Relaxed point defects in Hf3Mg2Li2N6 (R-3m)

Each is one defect in a periodic cell, named by the atoms that it adds and removes. Nearby atoms may have rearranged, and its site needn't be the most stable one. Unless it was free, the lattice is the bulk crystal's, which may come from another functional.

One N vacancy (Hf54Li36Mg36N107), relaxed in r2SCAN:
233
Lattice="4.8013 8.3162 0 4.8013 -8.3162 0 -1.6004 -0.924 -31.347" pbc="T T T"
Hf -1.542 -0.89 -31.281
Hf 4.743 -0.89 -31.281
Hf 1.6 4.553 -31.281
N 4.817 -2.763 -30.156
N 6.402 -0.018 -30.156
N 3.186 5.553 -30.156
N 3.204 -5.546 -30.14
N 1.6 -2.769 -30.14
N -0.006 -0.003 -30.139
N 3.207 -0.004 -30.139
N 1.6 2.779 -30.139
N 4.798 2.77 -30.14
Mg 3.201 -7.374 -28.767
Mg 1.6 -4.62 -28.783
Mg 4.786 -4.629 -28.767
Mg 0.016 -1.857 -28.767
Mg 3.185 -1.857 -28.767
Mg 6.402 -1.848 -28.786
Mg 1.6 0.924 -28.774
Mg 4.801 0.942 -28.767
Mg 3.216 3.687 -28.767
N 4.801 -6.468 -27.454
N 3.202 -3.695 -27.453
N 6.402 -3.697 -27.451
N 1.6 -0.924 -27.454
N 4.801 -0.923 -27.451
N 8.003 -0.923 -27.451
N 3.201 1.848 -27.454
N 6.402 1.847 -27.452
N 4.8 4.621 -27.452
Hf 3.201 -5.544 -26.227
Hf 1.601 -2.772 -26.227
Hf 4.803 -2.771 -26.236
Hf -0.001 0 -26.232
Hf 3.202 0 -26.232
Hf 6.402 -0.002 -26.235
Hf 1.6 2.773 -26.232
Hf 4.802 2.772 -26.227
Hf 3.199 5.545 -26.235
N 3.201 -7.392 -25.03
N 1.6 -4.62 -25.032
N 4.801 -4.621 -25.03
N 0.001 -1.848 -25.03
N 3.2 -1.848 -25.03
N 6.402 -1.848 -25.03
N 1.6 0.924 -25.031
N 4.801 0.925 -25.03
N 3.201 3.695 -25.03
Mg 4.802 -6.468 -23.679
Mg 3.203 -3.695 -23.678
Mg 6.402 -3.695 -23.68
Mg 1.6 -0.923 -23.679
Mg 4.802 -0.924 -23.68
Mg 8.002 -0.924 -23.68
Mg 3.2 1.848 -23.679
Mg 6.402 1.846 -23.678
Mg 4.799 4.621 -23.678
N 3.201 -5.544 -22.339
N 1.601 -2.772 -22.339
N 4.801 -2.772 -22.34
N 0 0 -22.339
N 3.201 0 -22.339
N 6.402 0 -22.339
N 1.601 2.772 -22.339
N 4.802 2.772 -22.339
N 3.201 5.544 -22.339
Hf 3.201 -7.392 -21.13
Hf 1.601 -4.62 -21.13
Hf 4.802 -4.62 -21.13
Hf 0 -1.848 -21.13
Hf 3.201 -1.848 -21.13
Hf 6.402 -1.848 -21.13
Hf 1.601 0.924 -21.13
Hf 4.801 0.924 -21.13
Hf 3.201 3.696 -21.13
N 4.801 -6.468 -19.916
N 3.201 -3.696 -19.916
N 6.402 -3.696 -19.917
N 1.601 -0.924 -19.916
N 4.802 -0.924 -19.917
N 8.002 -0.924 -19.917
N 3.201 1.848 -19.916
N 6.402 1.848 -19.916
N 4.801 4.62 -19.916
Li 3.201 -5.544 -19.042
Li 1.601 -2.772 -19.042
Li 4.802 -2.772 -19.042
Li 0 0 -19.042
Li 3.201 0 -19.042
Li 6.402 0 -19.042
Li 1.601 2.772 -19.042
Li 4.802 2.772 -19.042
Li 3.201 5.544 -19.042
Li 4.801 -6.468 -17.763
Li 3.201 -3.696 -17.763
Li 6.402 -3.696 -17.762
Li 1.601 -0.924 -17.763
Li 4.801 -0.924 -17.762
Li 8.002 -0.924 -17.762
Li 3.201 1.848 -17.762
Li 6.402 1.848 -17.763
Li 4.801 4.62 -17.763
N 3.201 -5.544 -16.887
N 1.601 -2.772 -16.887
N 4.802 -2.772 -16.887
N 0 0 -16.887
N 3.201 0 -16.887
N 6.402 0 -16.887
N 1.601 2.772 -16.887
N 4.801 2.772 -16.887
N 3.201 5.544 -16.887
Hf 3.201 -7.392 -15.674
Hf 1.601 -4.62 -15.674
Hf 4.801 -4.62 -15.674
Hf 0 -1.848 -15.674
Hf 3.201 -1.848 -15.674
Hf 6.402 -1.848 -15.674
Hf 1.601 0.924 -15.674
Hf 4.801 0.924 -15.674
Hf 3.201 3.696 -15.674
N 4.801 -6.468 -14.459
N 3.201 -3.696 -14.459
N 6.402 -3.696 -14.459
N 1.601 -0.924 -14.459
N 4.801 -0.924 -14.459
N 8.002 -0.924 -14.459
N 3.201 1.848 -14.459
N 6.402 1.848 -14.459
N 4.801 4.62 -14.459
Li 3.201 -5.544 -13.586
Li 1.6 -2.772 -13.586
Li 4.801 -2.772 -13.586
Li 0 0 -13.586
Li 3.201 0 -13.586
Li 6.402 0 -13.586
Li 1.601 2.772 -13.586
Li 4.801 2.772 -13.586
Li 3.201 5.544 -13.586
Li 4.801 -6.468 -12.308
Li 3.201 -3.696 -12.308
Li 6.402 -3.696 -12.308
Li 1.601 -0.924 -12.308
Li 4.801 -0.924 -12.308
Li 8.002 -0.924 -12.308
Li 3.201 1.848 -12.307
Li 6.402 1.848 -12.308
Li 4.801 4.62 -12.308
N 3.201 -5.544 -11.432
N 1.6 -2.772 -11.432
N 4.801 -2.772 -11.432
N 0 0 -11.432
N 3.201 0 -11.431
N 6.402 0 -11.432
N 1.6 2.772 -11.431
N 4.801 2.772 -11.431
N 3.201 5.544 -11.432
Hf 4.801 -4.62 -10.219
Hf 3.201 -1.848 -10.219
Hf 6.402 -1.848 -10.219
Hf 1.6 0.924 -10.219
Hf 4.802 0.924 -10.219
Hf 8.002 0.924 -10.219
Hf 3.201 3.697 -10.219
Hf 6.402 3.696 -10.219
Hf 4.801 6.468 -10.219
N 4.801 -6.468 -9.009
N 3.201 -3.696 -9.009
N 6.402 -3.696 -9.009
N 1.6 -0.924 -9.009
N 4.801 -0.924 -9.009
N 8.002 -0.924 -9.01
N 3.201 1.848 -9.008
N 6.402 1.848 -9.009
N 4.801 4.62 -9.009
Mg 3.201 -5.545 -7.672
Mg 1.599 -2.772 -7.672
Mg 4.802 -2.772 -7.671
Mg -0.003 -0.002 -7.668
Mg 3.201 0.003 -7.67
Mg 6.405 -0.002 -7.668
Mg 1.603 2.771 -7.67
Mg 4.799 2.771 -7.67
Mg 3.201 5.547 -7.668
N 4.801 -4.62 -6.318
N 3.201 -1.848 -6.318
N 6.402 -1.848 -6.317
N 1.6 0.924 -6.317
N 4.802 0.924 -6.316
N 8.002 0.924 -6.317
N 3.201 3.697 -6.316
N 6.402 3.696 -6.318
N 4.801 6.468 -6.317
Hf 4.804 -6.468 -5.121
Hf 3.201 -3.696 -5.119
Hf 6.402 -3.699 -5.121
Hf 1.602 -0.922 -5.121
Hf 4.799 -0.922 -5.121
Hf 8.002 -0.924 -5.104
Hf 3.201 1.848 -5.103
Hf 6.399 1.849 -5.121
Hf 4.8 4.618 -5.121
N 3.201 -5.542 -3.898
N 1.602 -2.773 -3.898
N 4.799 -2.773 -3.898
N -0.002 -0.001 -3.893
N 3.201 -0.002 -3.9
N 6.404 -0.001 -3.893
N 1.598 2.773 -3.9
N 4.803 2.773 -3.9
N 3.201 5.547 -3.893
Mg 4.796 -4.617 -2.571
Mg 3.201 -1.854 -2.571
Mg 6.353 -1.876 -2.586
Mg 1.59 0.918 -2.565
Mg 4.812 0.918 -2.565
Mg 8.002 0.981 -2.586
Mg 3.201 3.708 -2.565
Mg 6.407 3.699 -2.571
Mg 4.851 6.44 -2.586
N 4.801 -6.481 -1.206
N 3.201 -3.696 -1.209
N 6.413 -3.69 -1.206
N 1.59 -0.918 -1.206
N 4.812 -0.918 -1.206
N 3.201 1.848 -1.207
N 6.402 1.835 -1.206
N 4.79 4.626 -1.206
Hf 3.201 -5.542 0.003
Hf 6.395 -5.54 -0.023
Hf 1.602 -2.773 0.003
Hf 4.8 -2.773 0.003
Hf 3.201 -0.007 -0.023
Hf 4.808 2.776 -0.023
